Relaxed structures: amorphous SiO2/HfO2 with an oxide layer of 75% P and 25% B

Each slab has the added oxide between SiO2 below and HfO2 above. Learned potentials melted, quenched and relaxed it. DFT then relaxed only its middle, for up to 12 steps.

A slab (B2Hf24O114P6Si24), relaxed in r2SCAN:
170
Lattice="10.5 0 0 0 10.5 0 0 0 30" pbc="T T F"
O 3.533 9.895 5.231
O 1.272 0.677 5.32
O 3.287 2.171 5.287
O 3.229 7.18 5.58
O 9.991 2.781 5.674
Si 2.821 0.724 5.834
O 2.45 4.68 5.798
O 9.232 0.253 6.023
O 5.011 3.895 5.975
Si 0.002 1.269 6.081
O 7.404 2.807 6.13
Si 3.462 3.5 6.194
Si 3.416 8.642 6.262
Si 2.376 6.126 6.492
Si 8.826 3.444 6.602
O 8.62 5.064 6.701
O 0.836 6.633 6.654
Si 6.089 3.212 6.978
O 1.993 8.897 7.057
O 7.237 9.408 7.149
O 4.726 8.61 7.195
Si 8.752 9.887 7.323
O 3.221 0.674 7.44
O 6.768 6.92 7.394
O 9.786 8.64 7.495
O 0.48 1.343 7.641
Si 0.744 7.982 7.584
O 5.498 1.942 7.8
O 3.233 3.182 7.793
Si 7.53 5.58 7.817
Si 6.188 8.374 7.813
O 6.457 4.384 8.029
O 3.021 6.167 8.007
O 9.069 2.975 8.144
Si 3.953 1.817 8.342
O 8.807 0.345 8.642
Si 9.789 1.639 8.701
O 0.887 7.577 9.141
O 8.085 5.847 9.341
O 6.179 8.676 9.393
Si 3.39 6.471 9.544
O 4.95 6.604 9.656
O 4.032 1.444 9.882
O 10.384 1.837 10.153
O 2.237 5.73 10.398
Si 0.908 6.693 10.494
O 3.35 8.018 10.58
Si 5.134 8.175 10.56
O 10.177 5.751 10.752
Si 8.579 5.799 10.866
Si 4.729 0.835 11.232
O 4.966 9.751 11.2
O 6.156 1.575 11.554
Si 10.191 1.52 11.712
O 1.057 7.75 11.704
O 8.229 4.512 11.78
O 8.099 7.011 11.852
O 5.572 7.331 11.883
O 8.729 0.829 11.969
O 0.955 0.675 12.196
Si 2.572 8.081 12.153
O 3.64 1.285 12.358
O 10.209 2.938 12.472
Si 7.349 1.4 12.628
Si 6.817 7.144 12.839
O 2.704 9.482 12.889
Si 2.355 0.544 12.992
Si 8.926 3.74 13.02
O 3.165 6.967 13.106
O 7.745 2.732 13.454
O 6.791 8.513 13.669
O 6.76 0.419 13.775
O 6.747 5.964 13.977
O 9.575 4.555 14.295
O 2.194 1.094 14.497
P 6.968 9.671 14.648
O 1.522 5.114 14.721
Hf 2.956 6.664 15.044
O 1.355 8.148 15.045
O 0.665 2.809 15.151
P 0.335 4.34 15.226
O 4.629 5.437 15.201
O 8.342 9.498 15.218
B 1.777 1.984 15.416
P 6.133 5.591 15.411
O 5.888 9.725 15.7
O 6.823 4.359 15.905
O 4.056 7.989 15.953
O 0.165 10.163 16.166
P 0.716 8.753 16.271
O 6.422 6.787 16.382
O 8.104 1.49 16.508
O 2.38 2.106 16.619
O 10.406 4.749 16.618
O 10.219 7.838 16.976
O 4.81 2.613 17.065
O 2.186 6.49 17.095
Hf 8.784 10.323 17.093
Hf 5.51 8.377 17.202
O 1.901 8.97 17.36
Hf 7.03 2.849 17.525
P 3.538 2.126 17.7
O 7.18 9.34 18.027
P 2.406 7.673 18.068
Hf 0.084 5.978 18.26
O 3.62 0.758 18.361
O 8.643 3.402 18.571
O 3.805 8.095 18.576
O 2.949 3.146 18.709
O 6.251 4.412 18.753
B 5.154 4.998 18.751
O 4.073 5.631 18.789
O 6.58 1.538 18.883
O 8.92 6.63 18.908
O 9.281 0.073 19.02
O 1.537 7.235 19.243
O 0.438 4.602 19.706
Hf 7.167 0.013 19.889
O 1.486 10.172 20.008
O 5.953 6.996 20.087
O 5.365 9.863 20.089
Hf 3.476 10.48 20.33
Hf 9.212 3.426 20.399
Hf 2.076 3.48 20.466
Hf 7.853 6.959 20.492
O 0.42 2.207 20.597
Hf 4.035 6.905 20.582
Hf 10.331 0.291 20.687
O 8.373 1.574 21.027
O 8.248 8.869 21.013
O 3.059 1.795 21.073
O 8.268 5.101 21.111
O 2.983 5.208 21.081
O 3.192 8.595 21.119
O 4.388 3.461 22.709
O 9.641 3.456 22.725
O 4.389 6.963 22.705
O 9.64 6.958 22.726
O 4.387 10.464 22.708
O 9.639 10.454 22.723
O 1.863 3.461 22.907
O 7.114 3.464 22.914
O 1.86 6.961 22.902
O 7.117 6.966 22.914
O 1.86 10.458 22.904
O 7.113 10.468 22.915
Hf 2.98 1.711 23.19
Hf 8.231 1.714 23.209
Hf 2.979 5.213 23.189
Hf 8.232 5.214 23.21
Hf 2.979 8.711 23.187
Hf 8.231 8.717 23.208
Hf 0.4 3.458 24.304
Hf 5.641 3.465 24.297
Hf 0.399 6.959 24.304
Hf 5.641 6.966 24.294
Hf 0.398 10.457 24.302
Hf 5.639 10.466 24.297
O 1.55 1.707 24.721
O 4.35 1.718 24.665
O 6.791 1.717 24.732
O 9.608 1.708 24.678
O 1.546 5.212 24.722
O 4.348 5.218 24.663
O 6.788 5.216 24.726
O 9.603 5.207 24.682
O 1.548 8.706 24.722
O 4.348 8.716 24.661
O 6.788 8.717 24.727
O 9.604 8.714 24.681

A slab (B2Hf24O114P6Si24), relaxed in r2SCAN:
170
Lattice="10.5 0 0 0 10.5 0 0 0 30" pbc="T T F"
O 6.418 1.572 5.346
O 4.098 6.416 5.348
O 6.151 4.342 5.372
O 1.29 6.825 5.392
O 8.534 3.008 5.519
O 9.166 7.465 5.492
O 7.341 9.453 5.653
O 0.769 2.7 5.918
Si 6.956 3.012 5.916
O 6.619 6.899 5.924
O 4.811 10.078 5.912
O 10.021 4.987 5.981
Si 5.498 5.743 5.98
Si 6.309 0.128 6.106
Si 10.364 6.546 6.122
Si 2.75 7.057 6.087
Si 7.791 7.989 6.206
Si 9.867 3.431 6.327
O 2.774 8.665 6.317
O 2.642 0.963 6.376
Si 3.431 10.082 6.74
Si 2.055 2.389 6.875
O 3.116 3.634 6.895
O 6.863 2.955 7.549
O 5.06 5.32 7.486
O 2.64 6.227 7.48
O 6.517 0.387 7.691
O 10.346 6.828 7.733
Si 3.524 4.917 7.839
O 8.091 8.083 7.814
O 9.66 3.035 7.902
O 3.594 10.123 8.347
O 1.585 2.335 8.433
Si 6.589 1.735 8.576
Si 9.029 7.041 8.653
O 8.13 5.674 8.827
Si 0.202 2.818 9.108
O 5.165 1.971 9.295
O 3.43 4.602 9.403
O 7.696 1.4 9.71
Si 6.836 5.482 9.742
O 0.349 4.22 9.905
Si 3.298 9.741 9.897
O 9.364 7.728 10.043
O 6.227 6.933 10.075
O 3.992 8.287 10.131
O 10.321 1.695 10.188
O 6.432 4.161 10.364
O 1.744 9.56 10.401
O 3.789 0.457 10.84
Si 4.799 1.734 10.858
Si 3.598 4.556 11.024
Si 4.942 7.339 11.026
Si 7.569 0.775 11.213
O 7.929 9.676 11.171
Si 8.929 8.435 11.431
O 4.106 3.072 11.461
Si 0.607 4.483 11.488
O 4.353 5.919 11.494
O 6.082 1.183 11.7
O 2.151 4.771 11.713
Si 10.2 1.768 11.806
Si 1.185 9.741 11.914
O 10.163 5.684 11.959
O 10.354 8.846 12.113
O 8.679 1.432 12.197
O 8.221 7.268 12.342
O 5.353 8.293 12.261
O 0.774 0.722 12.384
O 0.132 3.206 12.355
O 2.409 9.396 12.966
Si 9.054 6.071 13.053
O 8.193 4.762 13.513
P 5.704 8.385 13.806
O 3.752 0.862 14.059
O 6.765 9.345 14.076
P 3.199 9.98 14.198
O 9.858 6.727 14.282
O 5.804 6.948 14.269
O 4.271 8.893 14.44
O 6.612 2.982 14.544
O 4.247 4.382 14.582
P 7.692 3.984 14.826
Hf 4.465 2.609 15.385
O 8.968 3.288 15.393
O 0.072 8.811 15.365
O 2.215 9.884 15.392
P 0.189 7.252 15.464
B 0.847 9.93 15.644
O 1.514 6.697 15.654
O 7.252 5.09 15.782
Hf 5.233 5.622 15.764
O 0.242 0.514 16.118
O 2.575 2.56 16.081
O 5.328 0.966 16.611
O 9.611 6.905 16.596
Hf 9.514 1.923 16.737
O 4.595 7.136 16.773
O 7.807 0.946 16.906
O 4.984 3.843 16.949
B 2.066 2.846 17.276
O 0.676 3.121 17.489
P 6.431 0.741 17.623
P 9.558 6.981 18.157
O 2.873 2.858 18.407
O 6.533 9.89 18.361
O 8.92 2.661 18.547
O 8.527 5.871 18.54
O 9.18 8.391 18.505
O 0.352 6.232 18.598
O 3.197 9.037 18.57
O 6.269 1.825 18.75
O 5.803 5.797 18.725
Hf 4.492 7.535 18.697
O 3.261 5.789 18.793
Hf 4.621 4.184 18.953
Hf 10.098 4.255 19.001
O 1.071 0.681 19.762
O 6.228 7.832 19.98
Hf 7.756 9.125 20.045
Hf 2.164 9.517 20.144
Hf 7.611 2.433 20.165
O 1.05 4.121 20.22
Hf 7.172 5.928 20.216
Hf 2.252 2.193 20.259
O 6.291 3.978 20.258
Hf 1.962 6.198 20.286
O 1.008 7.887 20.369
O 8.329 0.535 20.561
O 8.809 4.15 20.61
O 3.482 0.639 20.709
O 3.618 3.851 20.698
O 8.604 7.434 20.744
O 3.547 7.486 20.696
O 2.3 2.313 22.313
O 7.55 2.313 22.316
O 2.3 5.815 22.313
O 7.55 5.813 22.315
O 2.301 9.313 22.312
O 7.55 9.311 22.314
O 4.829 2.312 22.511
O 10.077 2.31 22.515
O 4.829 5.811 22.51
O 10.078 5.809 22.513
O 4.828 9.312 22.509
O 10.079 9.31 22.512
Hf 3.717 0.563 22.797
Hf 8.967 0.558 22.8
Hf 3.717 4.062 22.796
Hf 8.966 4.059 22.801
Hf 3.716 7.562 22.795
Hf 8.966 7.559 22.8
Hf 1.053 2.309 23.9
Hf 6.303 2.311 23.9
Hf 1.054 5.809 23.9
Hf 6.303 5.811 23.9
Hf 1.055 9.308 23.899
Hf 6.302 9.311 23.899
O 2.35 0.561 24.269
O 5.157 0.562 24.322
O 7.599 0.56 24.273
O 10.408 0.558 24.325
O 2.349 4.061 24.268
O 5.157 4.063 24.324
O 7.598 4.062 24.274
O 10.408 4.06 24.328
O 2.35 7.562 24.271
O 5.158 7.562 24.322
O 7.599 7.562 24.275
O 10.41 7.559 24.325

A slab (B2Hf24O114P6Si24), relaxed in r2SCAN:
170
Lattice="10.5 0 0 0 10.5 0 0 0 30" pbc="T T F"
O 5.259 4.156 5.323
O 2.559 4.74 5.253
O 4.433 6.752 5.267
O 10.474 4.151 5.59
Si 4.066 5.213 5.701
O 2.59 8.597 5.7
O 5.955 1.586 5.808
O 5.133 9.379 5.763
O 7.864 3.404 6.001
O 10.284 9.016 5.978
Si 4.122 8.143 6.106
Si 6.244 3.152 6.187
Si 1.242 4.993 6.205
O 0.971 6.608 6.236
O 7.634 10.082 6.264
Si 6.064 0.06 6.421
Si 1.165 8.214 6.407
Si 9.262 3.897 6.665
Si 8.955 9.348 6.903
O 3.843 5.244 7.3
O 9.126 5.378 7.307
O 8.441 7.936 7.477
O 5.896 3.523 7.733
O 4.256 7.725 7.704
O 1.379 4.453 7.756
O 5.434 0.229 7.921
O 9.848 2.943 7.879
O 1.408 8.662 7.94
O 6.817 6.023 8.081
O 9.446 10.3 8.117
Si 8.358 6.497 8.157
Si 3.867 6.323 8.494
Si 6.134 4.733 8.794
Si 0.545 3.571 8.854
O 7.445 1.476 9.034
Si 8.571 0.308 9.345
Si 6.243 0.367 9.309
O 2.459 6.645 9.253
Si 1.816 8.144 9.389
O 4.853 5.515 9.491
O 7.37 9.696 9.645
O 1.464 2.51 9.68
O 8.889 6.55 9.683
O 10.413 4.493 10.022
O 6.907 4.114 10.056
O 0.424 8.373 10.192
O 2.937 8.982 10.207
O 5.327 0.577 10.61
O 9.52 0.753 10.551
Si 9.626 5.654 10.822
Si 1.6 2.063 11.247
O 1.863 0.49 11.394
Si 7.374 4.003 11.589
Si 2.614 9.592 11.676
O 8.011 2.542 11.793
O 8.527 5.078 11.849
O 0.082 6.502 11.816
Si 0.158 8.119 11.778
Si 9.339 1.657 11.892
O 0.23 2.461 12.04
O 2.843 2.73 12.039
Si 5.372 0.166 12.194
O 9.244 8.742 12.265
O 4.035 9.761 12.434
O 1.52 8.684 12.502
O 6.775 9.958 12.592
O 6.188 4.211 12.666
O 5.085 1.557 12.994
O 9.105 0.676 13.131
Si 8.312 9.753 13.151
Si 3.784 2.453 13.322
O 4.106 3.933 13.865
P 5.521 4.697 13.998
O 5.315 6.135 14.09
O 3.036 1.611 14.552
O 8.315 9.307 14.684
O 6.111 3.975 15.229
O 0.978 2.471 15.445
B 10.165 2.18 15.726
O 9.425 3.396 15.662
P 2.37 2.011 15.915
O 9.701 0.997 16.05
O 3.153 3.15 16.507
Hf 8.473 9.915 16.504
O 8.701 5.589 16.587
O 2.186 0.796 16.815
O 3.577 6.136 16.765
O 7.798 7.903 16.827
O 6.981 0.638 16.942
Hf 4.798 4.409 16.897
P 9.185 4.14 16.968
O 6.277 5.886 17.096
P 7.599 6.516 17.341
O 2.205 8.211 17.286
O 4.733 8.372 17.41
P 3.521 7.434 17.533
O 5.736 2.66 17.624
B 6.579 1.582 17.809
O 10.414 4.195 17.848
O 9.916 9.299 17.826
O 8.205 3.395 17.858
Hf 1.464 9.847 18.173
O 4.759 4.774 18.883
O 7.914 6.513 18.875
O 3.589 7.18 19.103
O 6.93 1.449 19.188
O 10.484 1.534 19.176
O 3.26 9.952 19.309
O 0.21 6.779 19.386
O 7.117 9.095 19.404
O 2.131 4.975 19.482
Hf 5.132 8.645 19.479
O 3.84 2.306 19.608
Hf 9.411 3.198 19.603
Hf 9.251 8.258 19.693
Hf 5.628 3.112 19.803
O 0.684 9.373 19.987
P 0.972 5.718 20.171
O 7.62 4.022 20.253
O 10.476 4.605 20.591
Hf 3.774 5.651 20.574
Hf 3.661 0.818 20.791
Hf 7.131 0.246 20.863
Hf 0.044 0.549 20.91
Hf 7.101 5.789 20.897
O 5.403 7.092 20.888
O 8.905 9.754 21.027
O 5.256 9.894 20.991
O 8.87 1.831 21.245
O 5.317 4.558 21.266
O 1.834 6.468 21.271
O 8.626 7.07 21.276
O 1.828 1.429 21.365
O 5.559 1.779 21.39
O 0.104 0.545 22.985
O 3.602 0.545 22.985
O 7.101 0.546 22.985
O 0.103 5.796 22.982
O 3.601 5.796 22.983
O 7.102 5.796 22.983
O 0.1 3.071 23.177
O 3.602 3.071 23.177
O 7.102 3.071 23.179
O 0.101 8.322 23.177
O 3.601 8.323 23.175
O 7.102 8.322 23.178
Hf 1.85 1.956 23.467
Hf 5.351 1.956 23.468
Hf 8.851 1.957 23.468
Hf 1.851 7.207 23.465
Hf 5.351 7.207 23.465
Hf 8.851 7.207 23.466
Hf 0.101 4.543 24.566
Hf 3.602 4.542 24.566
Hf 7.102 4.543 24.567
Hf 0.103 9.792 24.568
Hf 3.602 9.792 24.567
Hf 7.102 9.793 24.568
O 1.852 0.587 24.942
O 5.351 0.586 24.943
O 8.851 0.585 24.942
O 1.85 5.837 24.94
O 5.351 5.837 24.94
O 8.853 5.836 24.939
O 1.851 3.395 24.989
O 5.352 3.395 24.992
O 8.851 3.394 24.995
O 1.852 8.644 24.991
O 5.351 8.645 24.992
O 8.852 8.644 24.994

A slab (B2Hf24O114P6Si24), relaxed in r2SCAN:
170
Lattice="10.5 0 0 0 10.5 0 0 0 30" pbc="T T F"
O 8.712 0.802 5.262
O 3.571 0.845 5.429
O 0.924 1.578 5.377
O 3.072 6.178 5.418
O 9.361 3.34 5.504
O 2.744 3.464 5.518
O 8.337 8.736 5.703
O 6.132 10.405 5.66
Si 9.87 1.815 5.841
O 0.664 5.128 5.825
Si 2.43 1.911 5.946
O 8.807 6.131 5.913
O 4.128 8.732 5.888
Si 7.721 10.218 6.005
Si 2.249 4.91 6.066
Si 9.651 4.77 6.247
Si 4.583 10.281 6.187
Si 3.612 7.319 6.474
Si 8.448 7.494 6.744
O 9.931 1.533 7.445
O 4.711 6.505 7.352
O 7.008 7.413 7.438
O 2.352 7.602 7.484
O 2.51 1.845 7.573
O 7.852 10.403 7.618
O 2.392 4.998 7.691
O 4.439 0.126 7.79
O 9.295 4.494 7.82
O 9.434 7.773 8.021
O 7.606 2.42 8.114
O 6.715 4.896 8.202
Si 6.062 6.389 8.212
Si 8.604 1.15 8.299
Si 2.115 6.365 8.522
Si 3.667 1.329 8.591
Si 7.96 3.932 8.572
O 4.771 2.489 8.967
O 0.722 6.52 9.296
Si 10.007 7.546 9.482
O 3.003 0.437 9.82
O 9.041 0.792 9.806
O 3.113 6.421 9.8
O 5.728 6.585 9.802
O 8.144 4.168 10.188
O 10.394 8.979 10.162
O 8.985 6.728 10.448
Si 4.423 6.084 10.612
Si 10.033 10.461 10.748
O 0.828 0.862 11.128
O 4.392 4.517 11.106
Si 8.762 5.289 11.152
Si 2.441 0.723 11.258
O 10.11 4.557 11.691
O 3.137 2.069 11.885
O 4.422 6.937 12.013
Si 3.48 3.611 12.057
O 9.283 10.257 12.171
O 2.077 4.373 12.337
O 2.688 9.998 12.328
O 7.97 5.675 12.533
Si 0.597 4.442 12.908
B 5.327 6.954 12.993
O 6.453 7.692 13.027
O 9.128 7.996 13.419
Si 7.86 6.991 13.482
O 6.474 0.754 13.621
O 4.199 3.767 13.586
O 2.15 7.617 13.589
Si 2.188 9.248 13.64
Si 9.58 9.54 13.562
O 8.587 2.178 13.939
O 0.459 5.7 13.921
O 0.281 3.188 13.963
O 0.649 9.665 14.015
O 5.129 6.083 14.112
P 7.606 0.986 14.495
P 4.278 4.907 14.603
Si 1.641 6.506 14.611
O 8.64 10.302 14.679
O 3.356 9.436 14.772
P 9.533 3.01 14.877
O 2.868 5.447 14.96
O 7.724 6.591 15.031
O 8.885 4.319 15.247
O 7.312 1.492 15.922
O 4.906 4.361 15.861
B 3.748 9.083 16.003
O 1.159 7.069 16.051
O 9.871 2.254 16.158
O 4.758 8.179 16.286
O 4.058 1.424 16.733
Hf 7.967 5.626 16.651
O 3.053 9.633 17.07
O 9.861 8.476 17.168
Hf 5.357 2.929 17.297
P 0.221 7.306 17.313
O 7.233 3.887 17.417
O 9.83 5.944 17.495
O 6.629 6.953 17.491
P 3.17 0.576 17.632
Hf 8.39 2.068 17.654
P 5.446 7.917 17.727
O 1.799 1.169 17.789
O 6.462 1.465 18.165
O 5.852 9.244 18.294
O 1.126 7.102 18.534
O 4.423 7.169 18.59
O 9.46 0.786 18.687
O 4.482 3.465 18.875
O 3.845 0.375 19.019
O 9.563 3.427 18.968
O 1.701 3.699 18.961
Hf 0.715 1.931 19.386
Hf 0.626 5.261 19.394
Hf 6.136 0.391 19.807
O 0.968 10.457 20.115
O 7.582 9.531 20.259
O 7.487 1.918 20.4
O 2.377 5.576 20.414
Hf 3.379 3.765 20.492
O 7.754 5.62 20.495
Hf 3.919 7.003 20.579
Hf 9.405 10.344 20.563
Hf 8.507 3.613 20.745
O 2.261 2.052 20.776
O 2.848 8.597 20.842
Hf 2.861 0.048 20.85
O 4.864 1.201 21.13
O 10.018 1.81 21.146
O 10.234 4.884 21.104
Hf 7.686 7.479 21.124
O 5.593 8.163 21.12
O 9.658 8.432 21.147
O 4.792 5.125 21.171
O 3.675 3.339 22.772
O 8.929 3.357 22.771
O 3.68 6.828 22.778
O 8.932 6.856 22.77
O 8.926 10.346 22.779
O 3.674 10.351 22.781
O 6.204 3.348 22.959
O 0.951 3.35 22.973
O 6.205 6.844 22.961
O 0.959 6.851 22.97
O 0.953 10.347 22.986
O 6.198 10.349 22.975
Hf 5.083 1.599 23.262
Hf 10.34 1.6 23.264
Hf 5.084 5.094 23.256
Hf 10.339 5.103 23.257
Hf 5.091 8.594 23.259
Hf 10.339 8.598 23.269
Hf 2.423 3.346 24.36
Hf 7.668 3.352 24.352
Hf 2.423 6.842 24.363
Hf 7.673 6.848 24.352
Hf 2.424 10.346 24.369
Hf 7.671 10.35 24.36
O 3.713 1.599 24.738
O 8.959 1.606 24.726
O 3.713 5.085 24.732
O 8.96 5.107 24.723
O 3.715 8.59 24.726
O 8.963 8.599 24.735
O 1.272 1.6 24.794
O 6.521 1.605 24.785
O 1.27 5.1 24.79
O 6.518 5.099 24.781
O 1.275 8.592 24.799
O 6.524 8.595 24.783

A slab (B2Hf24O114P6Si24), relaxed in r2SCAN:
170
Lattice="10.5 0 0 0 10.5 0 0 0 30" pbc="T T F"
O 4.519 5.859 5.223
O 4.384 8.617 5.325
O 6.736 7.377 5.362
O 4.951 3.143 5.558
O 8.844 5.83 5.7
Si 5.155 7.275 5.746
O 5.227 0.574 5.76
O 8.979 3.137 5.899
O 2.621 10.382 6.012
O 0.638 4.596 6.157
Si 4.517 4.554 6.214
Si 4.161 9.939 6.231
Si 8.043 7.101 6.297
O 8.569 0.456 6.405
Si 9.541 4.578 6.416
O 9.036 8.365 6.359
O 1.422 2.11 6.467
Si 5.426 1.963 6.575
Si 8.461 1.982 6.921
O 3.075 4.313 6.907
Si 1.598 0.597 7.048
Si 1.624 3.633 7.021
O 6.899 2.22 7.14
Si 9.264 9.726 7.195
O 0.322 10.137 7.24
O 5.689 4.797 7.321
O 5.017 7.252 7.372
O 7.51 6.721 7.794
O 4.508 1.939 7.928
O 4.37 9.854 7.871
O 9.303 4.631 8.049
Si 6.006 6.187 8.093
O 9.339 2.092 8.302
O 2.257 0.732 8.526
O 1.1 3.578 8.574
Si 3.866 0.668 8.712
O 8.564 9.489 8.663
Si 10.008 3.449 8.934
O 5.866 5.869 9.628
Si 8.92 8.993 10.14
O 9.464 7.456 10.213
O 5.263 8.873 10.217
O 4.081 1.02 10.296
O 9.893 3.486 10.542
O 10.174 9.864 10.641
O 7.622 9.229 11.14
O 1.594 1.052 11.167
Si 5.555 5.907 11.178
O 3.945 5.924 11.304
P 6.151 8.712 11.366
Si 3.143 1.277 11.593
O 1.187 6.588 11.566
Si 10.07 6.851 11.594
Si 0.317 0.307 11.745
O 6.332 7.215 11.805
O 6.423 4.768 11.936
Si 9.886 2.986 12.106
O 9.055 5.712 12.092
O 9.737 1.384 12.189
Si 2.709 6.453 12.243
O 3.201 2.744 12.312
O 3.417 0.115 12.662
O 3.261 7.913 12.715
O 9.748 8.049 12.675
O 5.628 9.322 12.711
O 8.497 3.412 12.8
Si 7.818 4.863 12.769
O 0.727 3.437 12.922
O 0.728 9.95 13.104
Si 4.039 9.256 13.212
O 2.578 5.238 13.306
Si 2.299 3.635 13.36
P 0.047 8.748 13.801
O 7.461 5.362 14.266
O 1.05 7.747 14.377
O 3.933 9.268 14.82
O 2.664 3.176 14.883
O 9.625 9.081 14.941
O 4.875 1.081 15.322
O 9.198 3.881 15.461
Si 8.027 5.088 15.761
P 4.039 10.498 15.839
B 3.124 3.589 16.103
O 2.546 0.384 16.162
O 3.5 4.944 16.235
Hf 10.464 7.468 16.174
O 8.825 6.375 16.289
O 0.549 2.495 16.441
O 8.717 1.615 16.471
P 9.644 2.981 16.616
O 1.367 6.112 16.736
O 7.024 4.448 16.834
O 4.534 9.811 17.134
P 2.829 5.979 17.202
O 3.598 7.27 17.172
O 3.19 2.831 17.254
O 0.322 8.744 17.473
Hf 1.757 1.34 17.726
O 7.983 9.94 17.729
P 8.732 0.739 17.786
O 9.334 3.615 17.943
O 10.207 0.641 18.252
O 2.828 5.339 18.615
Hf 7.171 3.701 18.689
Hf 3.893 8.785 18.713
O 8.076 1.638 18.859
O 5.555 2.351 18.948
O 2.281 10.283 18.883
O 5.663 7.558 19.021
O 5.533 4.802 19.203
O 2.17 7.769 19.294
O 9.075 7.906 19.325
O 1.735 2.918 19.351
Hf 3.894 3.535 19.416
Hf 0.558 8.976 19.428
Hf 7.186 8.831 19.457
O 5.257 9.943 19.731
O 8.023 4.977 19.945
B 0.782 3.486 20.189
O 0.604 4.87 20.349
Hf 5.74 1.183 20.63
Hf 2.198 6.261 20.62
Hf 5.459 6.265 20.61
Hf 9.153 6.382 20.642
O 7.534 10.296 20.724
Hf 9.107 1.142 20.752
O 10.402 10.219 20.777
O 3.751 4.974 20.921
O 4.071 2.305 21.025
O 0.024 2.644 20.972
O 3.929 7.539 21.038
O 7.341 2.398 21.139
O 7.292 7.415 21.069
O 0.432 7.451 21.064
O 2.109 6.422 22.743
O 5.602 6.417 22.747
O 9.101 6.418 22.744
O 2.112 1.166 22.768
O 5.604 1.163 22.77
O 9.099 1.163 22.77
O 2.111 8.949 22.942
O 5.614 8.947 22.945
O 9.109 8.947 22.942
O 2.109 3.692 22.953
O 5.604 3.69 22.964
O 9.105 3.689 22.959
Hf 0.359 7.832 23.222
Hf 3.86 7.83 23.223
Hf 7.359 7.829 23.226
Hf 0.357 2.578 23.251
Hf 3.856 2.574 23.256
Hf 7.354 2.576 23.257
Hf 2.108 5.17 24.332
Hf 5.604 5.17 24.339
Hf 9.106 5.17 24.334
Hf 2.112 10.408 24.346
Hf 5.611 10.408 24.349
Hf 9.109 10.408 24.347
O 0.358 1.203 24.721
O 3.858 1.202 24.73
O 7.354 1.204 24.731
O 0.356 6.462 24.693
O 3.854 6.462 24.701
O 7.354 6.462 24.702
O 0.358 4.022 24.768
O 3.853 4.02 24.776
O 7.356 4.022 24.774
O 0.361 9.26 24.76
O 3.862 9.258 24.76
O 7.363 9.259 24.765
